Relaxed surfaces of InGd3O6 (Ia-3)

Miller indices refer to the conventional cell with roughly a = 10.6 Å. A slab's termination, or an adsorbate's site, needn't be the most stable one. Unless it was free, the lattice is the bulk crystal's, which may come from another functional.

A (111) slab with H2O added as an adsorbate (36 Gd, 2 H, 12 In and 73 O atoms), relaxed in r2SCAN with the first 40 atoms held:
123
Lattice="15.066 0 0 7.533 13.0475 0 0 0 23.6306" pbc="T T F"
O 15.036 2.01 6.537
O 20.868 12.017 6.536
O 9.288 12.066 6.536
O 3.827 2.001 6.884
O 7.319 2.158 6.946
O 11.417 2.313 6.888
O 9.534 5.259 6.947
O 5.74 5.628 6.945
O 7.351 8.731 6.887
O 12.867 5.233 7.038
O 19.162 8.526 7.038
O 13.164 12.332 7.037
Gd 9.398 3.029 7.293
Gd 5.455 3.391 7.292
Gd 7.741 6.625 7.292
In 7.531 13.046 7.289
Gd 11.657 0.141 7.405
Gd 1.826 2.878 7.403
Gd 9.111 10.026 7.404
In 7.423 0.113 7.648
Gd 13.387 3.104 7.604
In 11.253 6.373 7.647
In 3.918 6.559 7.648
Gd 20.746 10.041 7.603
Gd 11.061 12.947 7.603
Gd 14.709 6.336 7.773
Gd 17.287 9.571 7.773
Gd 13.197 10.185 7.772
O 16.738 7.345 7.91
O 13.056 7.924 7.908
O 15.398 10.822 7.91
O 9.441 0.695 8.112
O 3.413 4.519 8.113
O 9.739 7.829 8.111
O 15.369 4.254 8.387
O 11.065 10.655 8.387
O 18.759 11.183 8.388
O 13.319 0.933 8.614
O 1.683 1.046 8.613
O 7.595 11.069 8.613
O 5.857 3.306 9.496
O 9.263 3.416 9.494
O 7.469 6.321 9.496
O 7.192 0.062 9.81
O 11.416 6.205 9.816
O 3.994 6.783 9.809
O 13.097 3.582 9.948
O 14.743 6.513 9.972
O 17.119 9.509 9.974
O 20.475 9.556 9.954
O 13.336 10.067 9.976
O 11.611 12.954 9.956
Gd 9.157 1.199 10.343
Gd 3.995 4.511 10.339
Gd 9.447 7.337 10.342
Gd 16.891 7.263 10.347
Gd 12.924 7.834 10.379
Gd 15.394 10.993 10.353
In 7.527 4.348 10.559
In 15.065 4.346 10.56
In 11.298 10.873 10.566
In 18.83 10.873 10.565
Gd 2.143 0.867 10.782
Gd 5.616 1.36 10.785
Gd 13.242 1.437 10.777
Gd 11.065 4.182 10.77
Gd 5.905 7.499 10.787
Gd 7.199 10.753 10.775
O 15.383 2.188 11.175
O 17.036 5.115 11.166
O 10.988 8.787 11.186
O 9.258 11.677 11.16
O 17.183 12.189 11.178
O 20.543 12.238 11.158
O 11.07 1.913 11.316
O 3.651 2.497 11.316
O 7.871 8.637 11.319
O 7.591 2.377 11.631
O 5.795 5.279 11.631
O 9.197 5.386 11.621
O 16.81 7.761 12.508
O 14.989 10.682 12.515
O 13.416 7.655 12.553
O 14.76 4.46 12.72
O 18.899 10.563 12.744
O 11.528 11.091 12.745
O 5.319 0.868 13.02
O 11.633 4.174 12.997
O 5.619 8.004 13.018
O 1.988 0.782 13.236
O 13.374 1.358 13.221
O 7.194 10.918 13.227
Gd 15.399 2.383 13.388
Gd 9.397 11.564 13.361
Gd 20.371 12.174 13.358
In 11.144 2.13 13.481
In 3.805 2.323 13.479
Gd 16.757 5.59 13.493
In 7.637 8.593 13.484
Gd 11.539 8.798 13.53
Gd 16.909 11.705 13.523
Gd 13.183 5.744 13.739
Gd 18.463 8.557 13.722
Gd 13.478 11.724 13.731
Gd 7.318 2.072 13.835
Gd 9.585 5.301 13.822
Gd 5.663 5.67 13.834
In 15.047 8.708 13.82
O 10.961 0.164 14.097
O 2.202 3.476 14.074
O 9.433 9.416 14.099
O 9.321 3.064 14.182
O 5.526 3.439 14.185
O 18.711 6.383 14.236
O 7.737 6.543 14.187
O 11.211 6.691 14.212
O 15.241 13.016 14.248
O 15.152 6.717 14.64
O 13.3 9.69 14.611
O 16.78 9.728 14.584
H 14.647 5.788 15.65
O 14.047 4.951 15.905
H 13.713 5.065 16.797

A (111) slab with H2O added as an adsorbate (36 Gd, 2 H, 12 In and 73 O atoms), relaxed in r2SCAN with the first 40 atoms held:
123
Lattice="15.066 0 0 7.533 13.0475 0 0 0 23.6306" pbc="T T F"
O 15.036 2.01 6.537
O 20.868 12.017 6.536
O 9.288 12.066 6.536
O 3.827 2.001 6.884
O 7.319 2.158 6.946
O 11.417 2.313 6.888
O 9.534 5.259 6.947
O 5.74 5.628 6.945
O 7.351 8.731 6.887
O 12.867 5.233 7.038
O 19.162 8.526 7.038
O 13.164 12.332 7.037
Gd 9.398 3.029 7.293
Gd 5.455 3.391 7.292
Gd 7.741 6.625 7.292
In 7.531 13.046 7.289
Gd 11.657 0.141 7.405
Gd 1.826 2.878 7.403
Gd 9.111 10.026 7.404
In 7.423 0.113 7.648
Gd 13.387 3.104 7.604
In 11.253 6.373 7.647
In 3.918 6.559 7.648
Gd 20.746 10.041 7.603
Gd 11.061 12.947 7.603
Gd 14.709 6.336 7.773
Gd 17.287 9.571 7.773
Gd 13.197 10.185 7.772
O 16.738 7.345 7.91
O 13.056 7.924 7.908
O 15.398 10.822 7.91
O 9.441 0.695 8.112
O 3.413 4.519 8.113
O 9.739 7.829 8.111
O 15.369 4.254 8.387
O 11.065 10.655 8.387
O 18.759 11.183 8.388
O 13.319 0.933 8.614
O 1.683 1.046 8.613
O 7.595 11.069 8.613
O 5.857 3.308 9.497
O 9.268 3.419 9.497
O 7.468 6.32 9.498
O 7.194 0.062 9.811
O 11.41 6.202 9.811
O 3.991 6.782 9.811
O 13.096 3.584 9.948
O 14.74 6.51 9.974
O 17.119 9.506 9.973
O 20.477 9.554 9.953
O 13.334 10.072 9.974
O 11.611 12.958 9.955
Gd 9.16 1.2 10.343
Gd 3.996 4.512 10.343
Gd 9.445 7.335 10.343
Gd 16.887 7.261 10.348
Gd 12.912 7.835 10.359
Gd 15.395 10.992 10.356
In 7.533 4.349 10.565
In 15.065 4.334 10.565
In 11.295 10.878 10.568
In 18.831 10.871 10.564
Gd 2.14 0.876 10.783
Gd 5.618 1.361 10.784
Gd 13.241 1.433 10.773
Gd 11.072 4.186 10.786
Gd 5.904 7.498 10.789
Gd 7.202 10.754 10.777
O 15.376 2.183 11.158
O 17.03 5.112 11.174
O 10.98 8.792 11.179
O 9.257 11.686 11.167
O 17.185 12.188 11.178
O 20.54 12.231 11.153
O 11.068 1.918 11.318
O 3.654 2.503 11.328
O 7.87 8.636 11.32
O 7.595 2.378 11.631
O 5.797 5.28 11.634
O 9.206 5.391 11.633
O 13.382 7.641 12.524
O 16.815 7.763 12.511
O 15 10.67 12.518
O 14.768 4.437 12.741
O 18.901 10.557 12.743
O 11.527 11.09 12.75
O 5.333 0.859 13.014
O 11.651 4.177 13.018
O 5.624 8.003 13.023
O 2.012 0.802 13.239
O 13.375 1.344 13.201
O 7.201 10.929 13.222
Gd 15.368 2.356 13.41
Gd 9.399 11.572 13.368
Gd 20.371 12.169 13.356
In 11.143 2.135 13.481
In 3.818 2.305 13.484
Gd 16.741 5.606 13.498
In 7.641 8.586 13.484
Gd 11.534 8.793 13.527
Gd 16.915 11.7 13.526
Gd 13.24 5.805 13.736
Gd 18.473 8.555 13.726
Gd 13.486 11.715 13.727
Gd 7.326 2.067 13.835
Gd 9.609 5.305 13.838
Gd 5.665 5.664 13.837
In 15.061 8.694 13.843
O 10.962 0.168 14.093
O 2.256 3.496 14.149
O 9.431 9.418 14.093
O 9.323 3.071 14.185
O 5.536 3.431 14.187
O 18.711 6.384 14.241
O 7.743 6.539 14.186
O 15.246 13.008 14.248
O 11.241 6.691 14.254
O 15.103 6.682 14.596
O 13.306 9.673 14.596
O 16.791 9.721 14.595
H 16.441 3.259 15.461
O 15.549 2.954 15.85
H 15.357 3.491 16.622

A (111) slab with H2O added as an adsorbate (36 Gd, 2 H, 12 In and 73 O atoms), relaxed in r2SCAN with the first 40 atoms held:
123
Lattice="15.066 0 0 7.533 13.0475 0 0 0 23.6306" pbc="T T F"
O 15.036 2.01 6.537
O 20.868 12.017 6.536
O 9.288 12.066 6.536
O 3.827 2.001 6.884
O 7.319 2.158 6.946
O 11.417 2.313 6.888
O 9.534 5.259 6.947
O 5.74 5.628 6.945
O 7.351 8.731 6.887
O 12.867 5.233 7.038
O 19.162 8.526 7.038
O 13.164 12.332 7.037
Gd 9.398 3.029 7.293
Gd 5.455 3.391 7.292
Gd 7.741 6.625 7.292
In 7.531 13.046 7.289
Gd 11.657 0.141 7.405
Gd 1.826 2.878 7.403
Gd 9.111 10.026 7.404
In 7.423 0.113 7.648
Gd 13.387 3.104 7.604
In 11.253 6.373 7.647
In 3.918 6.559 7.648
Gd 20.746 10.041 7.603
Gd 11.061 12.947 7.603
Gd 14.709 6.336 7.773
Gd 17.287 9.571 7.773
Gd 13.197 10.185 7.772
O 16.738 7.345 7.91
O 13.056 7.924 7.908
O 15.398 10.822 7.91
O 9.441 0.695 8.112
O 3.413 4.519 8.113
O 9.739 7.829 8.111
O 15.369 4.254 8.387
O 11.065 10.655 8.387
O 18.759 11.183 8.388
O 13.319 0.933 8.614
O 1.683 1.046 8.613
O 7.595 11.069 8.613
O 5.851 3.311 9.495
O 9.27 3.424 9.492
O 7.473 6.309 9.49
O 7.182 0.072 9.804
O 11.413 6.19 9.804
O 3.968 6.788 9.816
O 20.49 9.539 9.922
O 13.116 3.56 9.971
O 14.751 6.525 9.982
O 17.102 9.523 9.963
O 13.332 10.071 9.975
O 11.616 12.957 9.95
Gd 9.15 1.218 10.334
Gd 3.976 4.518 10.343
Gd 9.439 7.323 10.344
Gd 12.901 7.828 10.333
Gd 15.39 11.001 10.33
Gd 16.888 7.301 10.416
In 18.837 10.875 10.539
In 7.53 4.347 10.557
In 15.065 4.345 10.577
In 11.289 10.87 10.558
Gd 2.148 0.862 10.773
Gd 5.609 1.37 10.783
Gd 13.234 1.369 10.811
Gd 11.089 4.171 10.779
Gd 5.905 7.493 10.757
Gd 7.193 10.749 10.778
O 9.271 11.675 11.146
O 15.378 2.166 11.175
O 17.028 5.148 11.215
O 10.98 8.778 11.178
O 17.143 12.219 11.167
O 20.518 12.184 11.206
O 11.077 1.906 11.305
O 3.644 2.502 11.319
O 7.872 8.62 11.316
O 7.587 2.382 11.63
O 5.791 5.271 11.617
O 9.211 5.376 11.628
O 13.373 7.609 12.496
O 15.038 10.614 12.512
O 16.815 7.858 12.613
O 18.79 10.502 12.632
O 11.54 11.072 12.734
O 14.773 4.439 12.756
O 5.328 0.854 13.016
O 11.66 4.165 13.014
O 5.634 7.979 12.973
O 2.024 0.777 13.233
O 7.248 10.893 13.163
O 13.39 1.301 13.288
Gd 9.405 11.559 13.348
Gd 15.411 2.351 13.372
Gd 16.927 11.749 13.432
In 11.189 2.119 13.472
In 3.803 2.315 13.483
In 7.64 8.604 13.484
Gd 11.52 8.778 13.519
Gd 20.337 11.995 13.507
Gd 16.772 5.624 13.56
Gd 13.232 5.781 13.735
In 15.012 8.618 13.68
Gd 13.49 11.69 13.692
Gd 7.328 2.061 13.826
Gd 9.605 5.288 13.826
Gd 5.684 5.653 13.818
Gd 18.706 8.629 13.867
O 10.924 0.158 14.031
O 2.202 3.477 14.098
O 9.447 9.412 14.107
O 9.334 3.05 14.171
O 5.54 3.424 14.176
O 7.747 6.544 14.17
O 11.234 6.678 14.242
O 15.252 12.983 14.215
O 18.755 6.416 14.276
O 15.079 6.672 14.608
O 13.33 9.649 14.56
O 16.672 9.725 14.774
O 19.829 10.287 15.122
H 16.484 9.82 15.712
H 20.002 10.334 16.064

A (111) slab with NH3 added as an adsorbate (36 Gd, 3 H, 12 In, 1 N and 72 O atoms), relaxed in r2SCAN with the first 40 atoms held:
124
Lattice="15.066 0 0 7.533 13.0475 0 0 0 23.6306" pbc="T T F"
O 15.036 2.01 6.537
O 20.868 12.017 6.536
O 9.288 12.066 6.536
O 3.827 2.001 6.884
O 7.319 2.158 6.946
O 11.417 2.313 6.888
O 9.534 5.259 6.947
O 5.74 5.628 6.945
O 7.351 8.731 6.887
O 12.867 5.233 7.038
O 19.162 8.526 7.038
O 13.164 12.332 7.037
Gd 9.398 3.029 7.293
Gd 5.455 3.391 7.292
Gd 7.741 6.625 7.292
In 7.531 13.046 7.289
Gd 11.657 0.141 7.405
Gd 1.826 2.878 7.403
Gd 9.111 10.026 7.404
In 7.423 0.113 7.648
Gd 13.387 3.104 7.604
In 11.253 6.373 7.647
In 3.918 6.559 7.648
Gd 20.746 10.041 7.603
Gd 11.061 12.947 7.603
Gd 14.709 6.336 7.773
Gd 17.287 9.571 7.773
Gd 13.197 10.185 7.772
O 16.738 7.345 7.91
O 13.056 7.924 7.908
O 15.398 10.822 7.91
O 9.441 0.695 8.112
O 3.413 4.519 8.113
O 9.739 7.829 8.111
O 15.369 4.254 8.387
O 11.065 10.655 8.387
O 18.759 11.183 8.388
O 13.319 0.933 8.614
O 1.683 1.046 8.613
O 7.595 11.069 8.613
O 5.856 3.306 9.497
O 9.266 3.416 9.495
O 7.467 6.32 9.496
O 7.194 0.063 9.812
O 11.414 6.203 9.813
O 3.994 6.78 9.809
O 13.101 3.582 9.951
O 14.741 6.511 9.975
O 17.119 9.509 9.973
O 20.475 9.554 9.954
O 13.336 10.068 9.975
O 11.617 12.955 9.953
Gd 9.159 1.2 10.344
Gd 3.992 4.509 10.342
Gd 9.446 7.336 10.342
Gd 16.893 7.26 10.348
Gd 12.92 7.833 10.378
Gd 15.395 10.993 10.355
In 7.529 4.348 10.561
In 15.063 4.35 10.565
In 11.3 10.871 10.564
In 18.83 10.871 10.566
Gd 2.152 0.86 10.775
Gd 5.618 1.362 10.79
Gd 13.241 1.435 10.774
Gd 11.07 4.186 10.777
Gd 5.903 7.496 10.788
Gd 7.199 10.751 10.775
O 15.389 2.183 11.159
O 17.028 5.11 11.17
O 10.981 8.789 11.18
O 9.26 11.673 11.156
O 17.185 12.189 11.179
O 20.542 12.238 11.156
O 11.073 1.913 11.318
O 3.651 2.497 11.323
O 7.869 8.635 11.321
O 7.594 2.378 11.634
O 5.793 5.278 11.634
O 9.2 5.388 11.624
O 13.396 7.664 12.545
O 16.84 7.761 12.501
O 14.993 10.679 12.518
O 14.761 4.444 12.744
O 18.903 10.564 12.745
O 11.533 11.09 12.741
O 5.322 0.87 13.023
O 11.638 4.176 13.003
O 5.623 8.001 13.02
O 2.006 0.775 13.229
O 13.386 1.357 13.226
O 7.197 10.923 13.224
Gd 15.416 2.365 13.358
Gd 9.401 11.558 13.356
Gd 20.374 12.174 13.356
In 11.146 2.136 13.482
In 3.805 2.325 13.487
Gd 16.747 5.6 13.512
In 7.641 8.585 13.485
Gd 11.542 8.795 13.527
Gd 16.913 11.704 13.526
Gd 18.47 8.556 13.727
Gd 13.481 11.721 13.731
Gd 7.319 2.071 13.838
Gd 9.599 5.303 13.825
Gd 5.662 5.668 13.838
Gd 13.216 5.763 13.769
In 15.05 8.702 13.826
O 10.966 0.17 14.1
O 2.192 3.468 14.102
O 9.432 9.415 14.1
O 9.323 3.067 14.191
O 5.526 3.437 14.192
O 7.74 6.538 14.192
O 11.216 6.698 14.234
O 18.714 6.384 14.256
O 15.243 13.015 14.25
O 15.134 6.715 14.602
O 13.298 9.691 14.617
O 16.785 9.729 14.587
N 13.391 5.275 16.317
H 14.198 5.906 16.287
H 12.634 5.757 16.79
H 13.632 4.468 16.88

A (111) slab with NH3 added as an adsorbate (36 Gd, 3 H, 12 In, 1 N and 72 O atoms), relaxed in r2SCAN with the first 40 atoms held:
124
Lattice="15.066 0 0 7.533 13.0475 0 0 0 23.6306" pbc="T T F"
O 15.036 2.01 6.537
O 20.868 12.017 6.536
O 9.288 12.066 6.536
O 3.827 2.001 6.884
O 7.319 2.158 6.946
O 11.417 2.313 6.888
O 9.534 5.259 6.947
O 5.74 5.628 6.945
O 7.351 8.731 6.887
O 12.867 5.233 7.038
O 19.162 8.526 7.038
O 13.164 12.332 7.037
Gd 9.398 3.029 7.293
Gd 5.455 3.391 7.292
Gd 7.741 6.625 7.292
In 7.531 13.046 7.289
Gd 11.657 0.141 7.405
Gd 1.826 2.878 7.403
Gd 9.111 10.026 7.404
In 7.423 0.113 7.648
Gd 13.387 3.104 7.604
In 11.253 6.373 7.647
In 3.918 6.559 7.648
Gd 20.746 10.041 7.603
Gd 11.061 12.947 7.603
Gd 14.709 6.336 7.773
Gd 17.287 9.571 7.773
Gd 13.197 10.185 7.772
O 16.738 7.345 7.91
O 13.056 7.924 7.908
O 15.398 10.822 7.91
O 9.441 0.695 8.112
O 3.413 4.519 8.113
O 9.739 7.829 8.111
O 15.369 4.254 8.387
O 11.065 10.655 8.387
O 18.759 11.183 8.388
O 13.319 0.933 8.614
O 1.683 1.046 8.613
O 7.595 11.069 8.613
O 5.862 3.303 9.492
O 9.26 3.419 9.491
O 7.474 6.322 9.495
O 7.183 0.064 9.805
O 11.426 6.212 9.817
O 4.005 6.788 9.803
O 13.078 3.579 9.925
O 14.761 6.518 9.962
O 17.121 9.511 9.976
O 20.477 9.556 9.952
O 13.339 10.054 9.981
O 11.59 12.954 9.97
Gd 9.149 1.206 10.342
Gd 4.015 4.51 10.332
Gd 9.458 7.341 10.342
Gd 16.897 7.264 10.325
Gd 15.392 11.004 10.334
Gd 12.944 7.816 10.416
In 15.064 4.338 10.54
In 7.532 4.349 10.558
In 11.295 10.873 10.577
In 18.833 10.882 10.56
Gd 2.101 0.9 10.809
Gd 5.597 1.355 10.781
Gd 13.244 1.442 10.779
Gd 11.068 4.183 10.761
Gd 5.915 7.503 10.782
Gd 7.204 10.756 10.775
O 15.355 2.226 11.197
O 17.075 5.134 11.157
O 11.009 8.771 11.212
O 9.252 11.693 11.175
O 17.175 12.193 11.18
O 20.54 12.228 11.151
O 11.056 1.915 11.311
O 3.643 2.501 11.308
O 7.877 8.639 11.318
O 7.579 2.379 11.628
O 5.803 5.283 11.63
O 9.202 5.392 11.619
O 16.744 7.761 12.508
O 14.967 10.705 12.497
O 14.772 4.564 12.639
O 13.471 7.609 12.61
O 18.884 10.563 12.737
O 11.523 11.077 12.755
O 5.308 0.862 13.014
O 11.627 4.159 12.987
O 5.609 8.005 13.015
O 13.331 1.333 13.174
O 7.193 10.908 13.233
O 1.978 0.798 13.289
Gd 16.785 5.56 13.415
Gd 9.397 11.571 13.374
Gd 20.372 12.171 13.353
In 11.136 2.113 13.473
In 3.766 2.293 13.476
Gd 15.29 2.474 13.512
In 7.636 8.594 13.483
Gd 16.902 11.72 13.52
Gd 11.55 8.756 13.556
Gd 18.446 8.564 13.692
In 15.021 8.775 13.68
Gd 13.454 11.739 13.737
Gd 7.298 2.078 13.827
Gd 9.58 5.294 13.82
Gd 5.654 5.666 13.826
Gd 13.178 5.569 13.866
O 2.2 3.51 14.039
O 10.954 0.151 14.111
O 9.442 9.4 14.096
O 9.314 3.059 14.166
O 5.497 3.435 14.171
O 18.686 6.392 14.211
O 7.726 6.536 14.178
O 15.23 13.021 14.242
O 11.235 6.642 14.253
O 13.305 9.694 14.609
O 16.752 9.714 14.559
O 15.157 6.758 14.774
N 14.04 3.732 15.304
H 15.32 6.891 15.713
H 13.351 3.151 15.779
H 14.643 4.047 16.063

A (111) slab (36 Gd, 12 In and 72 O atoms), relaxed in r2SCAN with the first 40 atoms held:
120
Lattice="15.066 0 0 7.533 13.0475 0 0 0 23.6306" pbc="T T F"
O 15.036 2.01 6.537
O 20.868 12.017 6.536
O 9.288 12.066 6.536
O 3.827 2.001 6.884
O 7.319 2.158 6.946
O 11.417 2.313 6.888
O 9.534 5.259 6.947
O 5.74 5.628 6.945
O 7.351 8.731 6.887
O 12.867 5.233 7.038
O 19.162 8.526 7.038
O 13.164 12.332 7.037
Gd 9.398 3.029 7.293
Gd 5.455 3.391 7.292
Gd 7.741 6.625 7.292
In 7.531 13.046 7.289
Gd 11.657 0.141 7.405
Gd 1.826 2.878 7.403
Gd 9.111 10.026 7.404
In 7.423 0.113 7.648
Gd 13.387 3.104 7.604
In 11.253 6.373 7.647
In 3.918 6.559 7.648
Gd 20.746 10.041 7.603
Gd 11.061 12.947 7.603
Gd 14.709 6.336 7.773
Gd 17.287 9.571 7.773
Gd 13.197 10.185 7.772
O 16.738 7.345 7.91
O 13.056 7.924 7.908
O 15.398 10.822 7.91
O 9.441 0.695 8.112
O 3.413 4.519 8.113
O 9.739 7.829 8.111
O 15.369 4.254 8.387
O 11.065 10.655 8.387
O 18.759 11.183 8.388
O 13.319 0.933 8.614
O 1.683 1.046 8.613
O 7.595 11.069 8.613
O 5.857 3.309 9.497
O 9.269 3.418 9.497
O 7.468 6.318 9.496
O 7.195 0.062 9.812
O 11.411 6.2 9.811
O 3.989 6.781 9.811
O 13.102 3.583 9.954
O 14.738 6.513 9.973
O 17.12 9.507 9.974
O 20.475 9.554 9.952
O 13.335 10.072 9.973
O 11.617 12.954 9.952
Gd 9.16 1.2 10.344
Gd 3.991 4.51 10.344
Gd 9.443 7.333 10.343
Gd 16.887 7.261 10.356
Gd 12.91 7.837 10.355
Gd 15.397 10.993 10.356
In 7.532 4.348 10.565
In 15.065 4.347 10.565
In 11.297 10.872 10.565
In 18.831 10.872 10.566
Gd 2.153 0.859 10.775
Gd 5.62 1.363 10.786
Gd 13.242 1.435 10.776
Gd 11.073 4.185 10.786
Gd 5.902 7.496 10.787
Gd 7.199 10.75 10.775
O 15.391 2.183 11.158
O 17.027 5.112 11.176
O 10.978 8.79 11.176
O 9.26 11.673 11.157
O 17.187 12.189 11.177
O 20.542 12.237 11.157
O 11.074 1.914 11.318
O 3.652 2.496 11.318
O 7.867 8.633 11.318
O 7.594 2.378 11.632
O 5.794 5.278 11.632
O 9.207 5.388 11.632
O 13.38 7.651 12.517
O 16.813 7.761 12.517
O 15.001 10.676 12.517
O 14.758 4.441 12.743
O 18.903 10.561 12.744
O 11.53 11.09 12.744
O 5.325 0.867 13.017
O 11.649 4.177 13.018
O 5.621 8 13.017
O 2.009 0.774 13.224
O 13.39 1.351 13.222
O 7.197 10.92 13.221
Gd 15.419 2.36 13.358
Gd 9.4 11.559 13.358
Gd 20.375 12.173 13.358
In 11.146 2.136 13.483
In 3.807 2.322 13.483
Gd 16.742 5.592 13.526
In 7.639 8.584 13.482
Gd 11.536 8.797 13.525
Gd 16.915 11.702 13.525
Gd 13.236 5.818 13.725
Gd 18.472 8.554 13.725
Gd 13.485 11.72 13.725
Gd 7.321 2.071 13.837
Gd 9.607 5.305 13.837
Gd 5.664 5.667 13.837
In 15.064 8.696 13.844
O 10.965 0.169 14.092
O 2.195 3.464 14.091
O 9.432 9.412 14.093
O 9.322 3.069 14.182
O 5.527 3.436 14.183
O 18.713 6.383 14.245
O 7.743 6.539 14.183
O 11.237 6.697 14.243
O 15.246 13.013 14.242
O 15.092 6.686 14.594
O 13.308 9.679 14.594
O 16.792 9.725 14.594
